Relaxed structures from a DFT study of interstitial H at the inversion domain boundary of the type IDB* on (10-10) in InN (P63mc)

They can include metastable forms and reference structures, such as a clean host or a free molecule. Learned potentials proposed many of the starting structures, and made any amorphous part.

A guest at one site (HIn144N144, charge +1), relaxed in r2SCAN:
289
Lattice="10.6427 0 0 0 11.4441 0 0 0 36.9844" pbc="T T T"
In 3.548 0.011 0.946
In 10.623 0.012 0.943
N 10.587 3.581 0.903
In 3.532 5.741 0.948
In 10.62 5.752 0.933
In 7.09 0.01 0.951
N 3.536 3.565 0.958
N 7.068 3.561 0.972
In 7.081 5.733 0.955
N 3.551 9.29 0.956
N 7.085 9.284 0.963
N 10.625 9.293 0.952
In 1.714 2.852 1.834
N 1.753 6.462 1.947
N 1.766 0.7 1.981
N 5.314 0.693 1.994
N 8.861 0.706 1.99
In 5.299 2.857 1.981
In 8.853 2.874 1.966
N 5.305 6.406 1.994
N 8.855 6.426 1.986
In 1.765 8.628 1.957
In 5.315 8.578 1.972
In 8.859 8.598 1.979
N 1.617 3.685 3.858
In 1.782 0.015 4.027
In 8.88 0.016 4.034
H 2.615 3.565 4.029
N 8.918 3.57 4.025
In 5.307 5.741 4.043
In 8.863 5.746 4.03
In 1.722 5.877 4.003
N 5.329 9.247 4.034
N 1.778 9.287 4.031
N 8.864 9.293 4.034
In 5.365 11.4 4.015
N 5.342 3.552 4.053
N 3.581 0.61 5.095
N 0.021 0.701 5.065
N 7.102 0.704 5.065
In 0.012 2.854 5.078
In 7.176 2.87 5.054
N 3.523 6.411 5.056
N 7.087 6.406 5.063
N 10.613 6.456 5.076
In 3.549 8.592 5.058
In 7.106 8.576 5.062
In 10.634 8.623 5.063
In 3.944 2.654 5.353
In 0.013 0.013 7.135
In 7.105 0.014 7.13
N 0.032 3.575 7.103
N 7.118 3.566 7.106
In 0.006 5.745 7.125
In 7.11 5.736 7.126
In 3.553 5.755 7.123
N 3.557 9.247 7.12
N 0.009 9.297 7.115
N 7.102 9.292 7.105
N 3.589 3.582 7.19
In 3.557 11.392 7.194
N 1.787 0.688 8.124
N 5.332 0.707 8.121
N 8.881 0.695 8.112
In 1.782 2.89 8.141
In 8.896 2.899 8.122
N 1.78 6.393 8.122
N 5.333 6.39 8.12
N 8.878 6.41 8.117
In 1.771 8.599 8.125
In 5.344 8.596 8.123
In 8.876 8.62 8.119
In 5.393 2.921 8.21
In 1.781 0.665 10.299
In 5.334 0.653 10.301
In 8.879 0.667 10.284
N 1.786 2.872 10.286
N 5.344 2.863 10.33
N 8.883 2.875 10.273
In 1.783 6.384 10.293
In 5.332 6.385 10.294
In 8.88 6.391 10.286
N 1.781 8.59 10.275
N 5.333 8.592 10.274
N 8.879 8.597 10.271
In 0.01 3.549 11.283
In 3.554 3.549 11.293
In 7.125 3.552 11.301
N 0.008 5.711 11.281
N 3.558 5.711 11.282
N 7.108 5.714 11.282
In 0.008 9.268 11.275
In 3.556 9.262 11.274
In 7.107 9.265 11.276
N 0.006 11.433 11.281
N 3.556 11.428 11.282
N 7.111 11.43 11.282
In 0.007 0.69 13.34
In 3.556 0.688 13.342
In 7.106 0.689 13.342
N 0.009 2.857 13.326
N 3.556 2.855 13.333
N 7.11 2.855 13.338
In 0.008 6.414 13.339
In 3.556 6.414 13.342
In 7.105 6.415 13.342
N 0.008 8.581 13.321
N 3.556 8.58 13.322
N 7.104 8.581 13.323
N 1.781 5.717 14.346
N 5.331 5.716 14.346
N 8.878 5.717 14.347
N 1.781 11.438 14.346
N 5.331 11.438 14.346
N 8.878 11.438 14.348
In 1.781 3.546 14.357
In 5.331 3.546 14.356
In 8.882 3.547 14.362
In 1.781 9.268 14.35
In 5.329 9.268 14.351
In 8.878 9.268 14.352
In 1.78 0.686 16.401
In 5.328 0.686 16.401
In 8.876 0.686 16.403
N 1.779 2.856 16.397
N 5.328 2.856 16.397
N 8.877 2.855 16.401
In 1.78 6.409 16.401
In 5.328 6.409 16.401
In 8.875 6.409 16.403
N 1.779 8.578 16.393
N 5.327 8.578 16.393
N 8.875 8.578 16.394
In 0.007 3.547 17.425
In 3.554 3.547 17.422
In 7.101 3.547 17.423
N 0.006 5.717 17.417
N 3.554 5.717 17.415
N 7.101 5.717 17.416
In 0.006 9.269 17.421
In 3.553 9.269 17.42
In 7.101 9.269 17.42
N 0.007 11.439 17.417
N 3.554 11.439 17.415
N 7.101 11.439 17.416
In 0.004 0.687 19.468
In 3.551 0.687 19.467
In 7.098 0.687 19.468
N 0.004 2.857 19.467
N 3.551 2.857 19.465
N 7.098 2.857 19.466
In 0.004 6.41 19.468
In 3.551 6.41 19.467
In 7.099 6.41 19.468
N 0.003 8.579 19.464
N 3.551 8.579 19.463
N 7.098 8.579 19.464
In 1.777 3.55 20.488
In 5.324 3.55 20.488
In 8.872 3.55 20.488
N 1.777 5.72 20.485
N 5.325 5.72 20.485
N 8.872 5.72 20.486
In 1.777 9.272 20.487
In 5.324 9.272 20.487
In 8.872 9.272 20.487
N 1.778 11.441 20.486
N 5.324 11.441 20.486
N 8.872 11.441 20.486
In 1.774 0.69 22.535
In 5.322 0.69 22.535
In 8.87 0.69 22.536
N 1.774 2.86 22.534
N 5.322 2.86 22.534
N 8.869 2.86 22.535
In 1.774 6.412 22.535
In 5.322 6.412 22.535
In 8.87 6.412 22.535
N 1.774 8.583 22.534
N 5.322 8.583 22.534
N 8.869 8.583 22.534
In 0 3.558 23.548
In 3.548 3.558 23.547
In 7.095 3.558 23.547
In 0 9.28 23.547
In 3.548 9.28 23.547
In 7.095 9.28 23.547
N 0.001 0.003 23.555
N 3.548 0.003 23.555
N 7.096 0.003 23.555
N 0.001 5.725 23.554
N 3.548 5.725 23.554
N 7.096 5.725 23.554
In 3.545 0.694 25.608
In 7.093 0.694 25.608
In 10.641 0.694 25.608
N 3.544 2.858 25.597
N 7.093 2.858 25.598
N 10.641 2.858 25.598
In 3.545 6.417 25.607
In 7.093 6.417 25.607
In 10.641 6.417 25.608
N 3.545 8.581 25.598
N 7.093 8.581 25.598
N 10.641 8.581 25.598
N 1.772 0.02 26.6
N 5.319 0.02 26.599
N 8.867 0.02 26.599
In 1.771 3.536 26.593
In 5.318 3.537 26.59
In 8.867 3.537 26.592
N 1.772 5.742 26.599
N 5.319 5.743 26.597
N 8.867 5.742 26.598
In 1.771 9.258 26.594
In 5.319 9.258 26.592
In 8.867 9.258 26.593
In 1.768 0.044 28.756
In 5.315 0.044 28.755
In 8.863 0.044 28.755
N 1.767 3.56 28.756
N 5.313 3.56 28.753
N 8.863 3.56 28.755
In 1.768 5.767 28.755
In 5.314 5.767 28.753
In 8.863 5.767 28.754
N 1.768 9.282 28.757
N 5.314 9.282 28.756
N 8.863 9.282 28.757
In 3.541 2.884 29.738
In 7.087 2.884 29.734
In 10.636 2.885 29.739
In 3.541 8.606 29.74
In 7.088 8.607 29.738
In 10.636 8.606 29.74
N 3.542 0.72 29.759
N 7.089 0.72 29.757
N 10.637 0.72 29.759
N 3.542 6.442 29.758
N 7.088 6.443 29.755
N 10.636 6.442 29.758
In 3.54 0.016 31.802
In 7.086 0.015 31.799
In 10.635 0.016 31.802
N 3.54 3.572 31.8
N 7.081 3.573 31.793
N 10.632 3.572 31.801
In 3.539 5.739 31.8
In 7.084 5.739 31.797
In 10.633 5.739 31.801
N 3.54 9.294 31.803
N 7.086 9.294 31.8
N 10.634 9.294 31.803
N 1.766 0.712 32.824
N 5.314 0.711 32.825
N 8.859 0.712 32.822
In 1.766 2.883 32.808
In 5.313 2.882 32.811
In 8.852 2.882 32.801
N 1.765 6.434 32.821
N 5.313 6.434 32.823
N 8.857 6.435 32.819
In 1.766 8.605 32.814
In 5.314 8.604 32.814
In 8.859 8.605 32.811
In 1.766 0.018 34.863
In 5.313 0.016 34.864
In 8.855 0.016 34.861
N 1.763 3.571 34.868
N 5.313 3.572 34.869
N 8.837 3.574 34.855
In 1.762 5.742 34.86
In 5.312 5.742 34.863
In 8.851 5.744 34.857
N 1.766 9.293 34.873
N 5.314 9.291 34.872
N 8.855 9.292 34.87
In 10.612 2.878 35.842
N 3.54 0.711 35.896
N 7.085 0.708 35.9
N 10.632 0.709 35.891
In 3.542 2.881 35.871
In 7.079 2.878 35.89
N 3.537 6.428 35.894
N 7.082 6.428 35.901
N 10.627 6.435 35.88
In 3.54 8.599 35.882
In 7.086 8.599 35.888
In 10.631 8.604 35.878

A guest at one site (HIn144N144, charge +1), relaxed in r2SCAN:
289
Lattice="10.6427 0 0 0 11.4441 0 0 0 36.9844" pbc="T T T"
In 3.574 0.009 0.934
In 7.095 0.005 0.947
In 10.617 0.009 0.934
N 3.581 9.289 0.931
N 10.61 9.289 0.931
N 0.006 3.549 0.961
N 3.542 3.549 0.961
N 7.095 3.562 0.962
In 3.553 5.72 0.953
In 7.095 5.73 0.953
In 10.637 5.72 0.953
N 7.095 9.277 0.955
In 1.774 2.78 1.905
N 1.774 6.473 1.938
In 1.774 8.679 1.878
N 1.774 0.617 1.98
N 5.327 0.703 1.983
N 8.863 0.703 1.983
In 5.325 2.869 1.978
In 8.866 2.869 1.978
N 5.317 6.41 1.991
N 8.873 6.41 1.991
In 5.329 8.579 1.974
In 8.861 8.579 1.974
In 5.347 0.014 4.025
In 8.845 0.014 4.025
N 1.775 3.256 4.032
N 5.314 3.552 4.038
N 8.878 3.552 4.038
H 1.776 4.273 4.021
In 5.323 5.723 4.036
In 8.868 5.723 4.035
In 1.774 6.43 4.04
N 1.774 9.148 4.034
N 5.353 9.293 4.017
N 8.838 9.293 4.017
In 1.774 11.394 4.037
N 3.551 0.621 5.068
N 10.641 0.622 5.068
N 7.096 0.713 5.069
In 3.61 2.782 5.097
In 10.583 2.783 5.096
In 7.096 2.878 5.064
N 7.095 6.407 5.062
N 3.592 6.48 5.091
N 10.598 6.48 5.092
In 7.096 8.573 5.063
In 3.632 8.684 5.112
In 10.56 8.684 5.112
In 7.096 0.019 7.128
N 3.551 3.567 7.099
N 7.096 3.578 7.107
N 10.642 3.567 7.099
In 0 5.733 7.137
In 3.549 5.733 7.136
In 7.096 5.741 7.132
N 7.096 9.294 7.103
In 3.552 0.022 7.163
In 10.64 0.022 7.163
N 3.555 9.306 7.151
N 10.638 9.307 7.151
N 1.775 0.705 8.123
N 5.33 0.703 8.12
N 8.862 0.703 8.12
In 1.775 2.907 8.122
In 5.33 2.909 8.129
In 8.863 2.909 8.129
N 1.775 6.406 8.114
N 5.321 6.412 8.119
N 8.871 6.413 8.119
In 1.775 8.613 8.13
In 5.336 8.62 8.138
In 8.857 8.62 8.138
In 1.776 0.684 10.294
In 5.326 0.68 10.291
In 8.869 0.68 10.291
N 1.776 2.891 10.272
N 5.324 2.887 10.277
N 8.871 2.887 10.277
In 1.776 6.394 10.291
In 5.324 6.394 10.292
In 8.87 6.394 10.292
N 1.776 8.599 10.277
N 5.326 8.601 10.284
N 8.868 8.601 10.284
N 0.002 0 11.277
N 3.55 0 11.277
N 7.097 0 11.281
In 0.002 3.559 11.277
In 3.55 3.558 11.277
In 7.097 3.558 11.279
N 0.002 5.721 11.28
N 3.549 5.721 11.28
N 7.097 5.721 11.281
In 0.002 9.279 11.274
In 3.549 9.279 11.274
In 7.097 9.28 11.283
In 0.002 0.7 13.337
In 3.55 0.7 13.337
In 7.097 0.701 13.339
N 0.003 2.867 13.321
N 3.549 2.867 13.321
N 7.097 2.868 13.324
In 0.002 6.425 13.337
In 3.55 6.425 13.337
In 7.097 6.424 13.339
N 0.002 8.591 13.321
N 3.55 8.591 13.321
N 7.097 8.59 13.327
N 1.776 0.004 14.343
N 5.323 0.004 14.344
N 8.872 0.004 14.344
In 1.776 3.556 14.349
In 5.323 3.556 14.35
In 8.872 3.556 14.35
N 1.776 5.726 14.343
N 5.323 5.726 14.344
N 8.872 5.726 14.344
In 1.776 9.278 14.349
In 5.323 9.278 14.351
In 8.872 9.278 14.351
In 1.776 0.695 16.398
In 5.323 0.695 16.399
In 8.871 0.695 16.399
N 1.776 2.865 16.391
N 5.323 2.865 16.392
N 8.871 2.865 16.392
In 1.776 6.417 16.398
In 5.323 6.417 16.399
In 8.871 6.417 16.399
N 1.776 8.587 16.391
N 5.323 8.587 16.393
N 8.872 8.587 16.393
N 0.003 0.003 17.413
N 3.549 0.003 17.413
N 7.097 0.003 17.413
In 0.002 3.555 17.418
In 3.55 3.555 17.418
In 7.097 3.555 17.418
N 0.002 5.725 17.414
N 3.549 5.725 17.414
N 7.097 5.725 17.413
In 0.003 9.277 17.418
In 3.549 9.277 17.418
In 7.097 9.277 17.418
In 0.002 0.694 19.464
In 3.549 0.694 19.464
In 7.097 0.694 19.464
N 0.002 2.864 19.462
N 3.549 2.864 19.462
N 7.097 2.864 19.461
In 0.002 6.416 19.465
In 3.549 6.416 19.465
In 7.097 6.416 19.464
N 0.002 8.586 19.462
N 3.549 8.586 19.462
N 7.097 8.586 19.462
N 1.776 0.003 20.483
N 5.323 0.003 20.483
N 8.871 0.003 20.483
In 1.776 3.556 20.484
In 5.323 3.556 20.484
In 8.871 3.556 20.484
N 1.776 5.725 20.483
N 5.323 5.725 20.483
N 8.871 5.725 20.483
In 1.776 9.278 20.484
In 5.323 9.278 20.484
In 8.871 9.278 20.484
In 1.775 0.694 22.532
In 5.323 0.694 22.532
In 8.87 0.694 22.532
N 1.775 2.864 22.531
N 5.323 2.864 22.531
N 8.87 2.864 22.531
In 1.775 6.416 22.533
In 5.323 6.416 22.533
In 8.87 6.416 22.533
N 1.775 8.586 22.531
N 5.323 8.586 22.531
N 8.87 8.586 22.531
In 0.001 3.561 23.545
In 3.549 3.561 23.545
In 7.096 3.561 23.545
In 0.001 9.283 23.544
In 3.549 9.283 23.544
In 7.096 9.283 23.544
N 0.001 0.006 23.552
N 3.549 0.006 23.552
N 7.096 0.006 23.552
N 0.001 5.728 23.553
N 3.549 5.728 23.553
N 7.096 5.728 23.553
In 0.001 0.696 25.605
In 3.548 0.696 25.605
In 7.096 0.696 25.605
N 0.001 2.86 25.596
N 3.548 2.86 25.596
N 7.096 2.86 25.596
In 0.001 6.417 25.606
In 3.548 6.417 25.606
In 7.096 6.417 25.606
N 0.001 8.581 25.595
N 3.548 8.581 25.595
N 7.096 8.581 25.595
N 1.775 0.021 26.597
N 5.322 0.021 26.596
N 8.87 0.021 26.596
In 1.774 3.537 26.591
In 5.322 3.537 26.59
In 8.87 3.537 26.59
N 1.775 5.743 26.598
N 5.322 5.743 26.598
N 8.87 5.743 26.598
In 1.774 9.259 26.589
In 5.322 9.259 26.588
In 8.87 9.259 26.588
In 1.774 0.042 28.753
In 5.321 0.042 28.752
In 8.869 0.042 28.752
N 1.774 3.558 28.755
N 5.321 3.558 28.755
N 8.869 3.558 28.755
In 1.774 5.764 28.754
In 5.321 5.764 28.754
In 8.869 5.764 28.754
N 1.774 9.28 28.754
N 5.32 9.28 28.753
N 8.87 9.28 28.753
In 0 2.881 29.738
In 3.547 2.881 29.738
In 7.095 2.882 29.736
In 0 8.603 29.736
In 3.547 8.603 29.736
In 7.095 8.603 29.732
N 0 0.717 29.757
N 3.547 0.717 29.757
N 7.095 0.718 29.755
N 0 6.439 29.759
N 3.547 6.439 29.759
N 7.095 6.439 29.758
In 0 0.011 31.798
In 3.547 0.011 31.798
In 7.095 0.011 31.795
N 0 3.566 31.802
N 3.547 3.566 31.802
N 7.095 3.567 31.799
In 0 5.733 31.8
In 3.547 5.733 31.8
In 7.095 5.733 31.799
N 0 9.288 31.799
N 3.547 9.288 31.799
N 7.095 9.289 31.794
N 1.774 0.704 32.823
N 5.322 0.706 32.819
N 8.868 0.706 32.819
In 1.773 2.874 32.81
In 5.322 2.876 32.81
In 8.867 2.876 32.81
N 1.773 6.428 32.825
N 5.321 6.427 32.824
N 8.868 6.427 32.824
In 1.773 8.599 32.808
In 5.323 8.598 32.804
In 8.866 8.598 32.804
In 1.774 0.009 34.861
In 5.324 0.011 34.856
In 8.866 0.011 34.856
N 1.774 3.563 34.87
N 5.326 3.564 34.87
N 8.864 3.564 34.87
In 1.774 5.731 34.862
In 5.324 5.732 34.862
In 8.865 5.732 34.862
N 1.774 9.282 34.872
N 5.326 9.285 34.862
N 8.864 9.285 34.862
N 3.549 0.706 35.887
N 7.095 0.699 35.894
N 10.641 0.706 35.887
In 3.552 2.875 35.873
In 7.095 2.869 35.888
In 10.638 2.875 35.873
N -0.001 6.414 35.899
N 3.548 6.414 35.899
N 7.095 6.423 35.899
In 3.557 8.584 35.863
In 7.095 8.593 35.881
In 10.633 8.584 35.863

A guest at one site (HIn144N144, charge +1), relaxed in r2SCAN:
289
Lattice="10.6427 0 0 0 11.4441 0 0 0 36.9844" pbc="T T T"
In 7.12 0.002 0.948
In 3.569 5.708 0.945
In 10.64 5.709 0.944
In 0.005 11.432 0.927
In 3.615 11.443 0.862
N 0.005 3.54 0.956
N 3.558 3.539 0.957
N 7.103 3.55 0.96
In 7.103 5.722 0.952
N 0.012 9.267 0.953
N 3.559 9.274 0.956
N 7.107 9.277 0.962
N 1.812 0.701 1.896
In 1.78 8.517 1.923
N 5.338 0.681 1.985
N 8.9 0.693 1.991
In 1.779 2.881 1.978
In 5.332 2.857 1.977
In 8.875 2.869 1.981
N 1.783 6.369 1.976
N 5.329 6.41 1.988
N 8.878 6.415 1.98
In 5.335 8.58 1.978
In 8.88 8.581 1.973
In 2.168 11.25 3.742
In 5.403 0.007 4.039
N 1.751 3.541 4.04
N 5.315 3.538 4.033
N 8.844 3.585 4.024
In 1.776 5.726 4.037
In 5.332 5.711 4.031
In 8.863 5.757 4.032
N 1.807 9.2 4.005
N 5.329 9.281 4.033
N 8.889 9.277 4.033
In 8.88 11.433 4.018
N 3.571 0.685 5.047
H 0.837 0.653 5.104
N 7.143 0.702 5.074
In 3.535 2.87 5.051
In 7.092 2.874 5.064
In 10.597 2.996 5.091
N 0.006 6.42 5.067
N 3.555 6.381 5.063
N 7.091 6.422 5.063
In 3.59 8.53 5.076
In 0.009 8.589 5.066
In 7.105 8.586 5.059
N 10.483 0.812 5.249
In 3.523 0 7.128
In 7.073 0.015 7.141
N 3.529 3.555 7.098
N 7.081 3.572 7.107
N 10.62 3.605 7.146
In 3.541 5.722 7.135
In 7.083 5.738 7.127
In 10.633 5.766 7.149
N 3.539 9.285 7.096
N 7.086 9.296 7.1
N 10.633 9.29 7.112
In 10.576 11.436 7.291
N 1.76 0.694 8.12
N 5.291 0.691 8.105
In 1.757 2.907 8.123
In 5.306 2.898 8.113
In 8.844 2.916 8.144
N 1.776 6.416 8.12
N 5.311 6.413 8.113
N 8.85 6.416 8.122
In 1.773 8.616 8.12
In 5.315 8.62 8.116
In 8.847 8.612 8.122
N 8.804 0.707 8.177
In 1.768 0.688 10.3
In 5.306 0.679 10.282
In 8.838 0.699 10.337
N 1.764 2.889 10.273
N 5.311 2.884 10.266
N 8.856 2.901 10.293
In 1.767 6.404 10.291
In 5.311 6.403 10.284
In 8.857 6.401 10.294
N 1.763 8.612 10.27
N 5.311 8.61 10.267
N 8.857 8.609 10.273
N 3.538 0.002 11.28
N 7.065 0.001 11.295
N 10.631 0.006 11.279
In 3.54 3.561 11.271
In 7.075 3.567 11.28
In 10.636 3.568 11.279
N 3.54 5.725 11.278
N 7.081 5.729 11.281
N 10.635 5.73 11.279
In 3.538 9.282 11.271
In 7.082 9.281 11.273
In 10.631 9.285 11.271
In 3.54 0.705 13.338
In 7.077 0.705 13.348
In 10.635 0.705 13.341
N 3.54 2.872 13.318
N 7.083 2.872 13.324
N 10.636 2.871 13.323
In 3.54 6.426 13.336
In 7.085 6.428 13.339
In 10.635 6.429 13.337
N 3.539 8.593 13.317
N 7.086 8.594 13.32
N 10.634 8.596 13.318
N 1.766 0.007 14.344
N 8.859 0.008 14.343
In 1.767 3.56 14.349
In 8.86 3.559 14.348
N 1.766 5.73 14.342
N 5.312 5.73 14.345
N 8.861 5.73 14.342
In 1.766 9.281 14.346
In 5.312 9.28 14.349
In 8.86 9.282 14.347
N 5.307 0.005 14.351
In 5.31 3.56 14.352
In 1.768 0.697 16.399
In 5.313 0.697 16.403
In 8.863 0.697 16.398
N 1.769 2.867 16.391
N 5.315 2.867 16.393
N 8.863 2.867 16.39
In 1.768 6.419 16.397
In 5.315 6.419 16.399
In 8.863 6.419 16.397
N 1.768 8.589 16.389
N 5.315 8.588 16.391
N 8.863 8.589 16.389
N 3.54 0.004 17.416
N 7.089 0.004 17.413
N 10.636 0.004 17.412
In 3.541 3.557 17.419
In 7.09 3.557 17.417
In 10.637 3.557 17.416
N 3.541 5.726 17.413
N 7.09 5.726 17.412
N 10.637 5.726 17.412
In 3.541 9.278 17.417
In 7.09 9.278 17.416
In 10.637 9.278 17.416
In 3.544 0.694 19.466
In 7.092 0.694 19.464
In 10.639 0.694 19.463
N 3.544 2.864 19.462
N 7.092 2.864 19.461
N 10.64 2.864 19.46
In 3.544 6.416 19.464
In 7.092 6.416 19.464
In 10.639 6.416 19.463
N 3.544 8.586 19.461
N 7.092 8.586 19.46
N 10.64 8.586 19.459
N 1.77 0.003 20.483
N 5.318 0.003 20.482
N 8.866 0.003 20.482
In 1.77 3.556 20.483
In 5.319 3.556 20.483
In 8.866 3.556 20.483
N 1.77 5.725 20.482
N 5.318 5.725 20.482
N 8.866 5.725 20.482
In 1.771 9.278 20.483
In 5.319 9.278 20.483
In 8.866 9.278 20.482
In 1.773 0.694 22.532
In 5.321 0.694 22.532
In 8.869 0.693 22.531
N 1.774 2.864 22.53
N 5.321 2.864 22.53
N 8.869 2.864 22.53
In 1.773 6.416 22.532
In 5.321 6.416 22.532
In 8.869 6.416 22.531
N 1.774 8.586 22.53
N 5.321 8.586 22.53
N 8.869 8.586 22.529
In 0 3.561 23.543
In 3.547 3.561 23.543
In 7.095 3.561 23.543
In 0 9.282 23.543
In 3.547 9.283 23.543
In 7.095 9.283 23.543
N 0 0.005 23.551
N 3.547 0.005 23.551
N 7.095 0.005 23.55
N 0 5.727 23.551
N 3.547 5.727 23.551
N 7.095 5.727 23.551
In 0.003 0.694 25.603
In 3.55 0.694 25.604
In 7.097 0.694 25.603
N 0.003 2.858 25.594
N 3.55 2.858 25.594
N 7.098 2.858 25.594
In 0.002 6.416 25.604
In 3.55 6.416 25.604
In 7.097 6.416 25.604
N 0.003 8.58 25.593
N 3.55 8.58 25.594
N 7.098 8.58 25.593
N 1.776 0.019 26.595
N 5.324 0.019 26.594
N 8.872 0.018 26.593
In 1.776 3.535 26.589
In 5.324 3.535 26.588
In 8.872 3.536 26.588
N 1.776 5.742 26.597
N 5.324 5.742 26.596
N 8.871 5.742 26.596
In 1.776 9.257 26.588
In 5.324 9.257 26.588
In 8.872 9.256 26.587
In 5.328 0.041 28.749
In 8.876 0.041 28.747
In 1.78 0.041 28.75
N 1.78 3.556 28.753
N 5.327 3.556 28.753
N 8.876 3.557 28.752
In 1.78 5.763 28.752
In 5.327 5.763 28.752
In 8.875 5.763 28.751
N 1.78 9.278 28.753
N 5.328 9.278 28.752
N 8.876 9.278 28.752
N 7.103 0.716 29.749
In 0.006 2.88 29.735
In 3.554 2.88 29.735
In 7.102 2.88 29.734
In 0.006 8.601 29.735
In 3.554 8.601 29.735
In 7.102 8.601 29.733
N 0.006 0.715 29.753
N 3.554 0.715 29.753
N 0.006 6.437 29.757
N 3.554 6.437 29.757
N 7.101 6.437 29.756
In 0.008 0.007 31.792
In 3.558 0.008 31.793
In 7.108 0.007 31.787
N 0.008 3.563 31.799
N 3.556 3.563 31.799
N 7.105 3.564 31.797
In 0.008 5.73 31.798
In 3.556 5.73 31.798
In 7.104 5.73 31.796
N 0.008 9.285 31.8
N 3.557 9.285 31.8
N 7.105 9.285 31.797
N 1.782 0.702 32.812
N 5.336 0.704 32.807
N 8.878 0.702 32.817
In 1.782 2.873 32.808
In 5.332 2.875 32.807
In 8.877 2.873 32.81
N 1.782 6.423 32.822
N 5.33 6.424 32.821
N 8.877 6.423 32.823
In 1.783 8.593 32.808
In 5.332 8.593 32.807
In 8.877 8.593 32.809
In 1.782 0.001 34.845
In 5.352 0.004 34.837
In 8.879 0.005 34.853
N 1.781 3.557 34.868
N 5.335 3.56 34.867
N 8.878 3.556 34.87
In 1.782 5.727 34.861
In 5.335 5.729 34.859
In 8.876 5.726 34.861
N 1.785 9.276 34.87
N 5.336 9.279 34.869
N 8.877 9.28 34.869
N 3.57 0.704 35.843
N 0.013 0.692 35.884
N 7.111 0.695 35.896
In 0.009 2.863 35.879
In 3.558 2.875 35.874
In 7.105 2.867 35.885
N 0.008 6.413 35.894
N 3.558 6.411 35.894
N 7.105 6.416 35.897
In 0.007 8.582 35.873
In 3.562 8.579 35.874
In 7.107 8.586 35.887
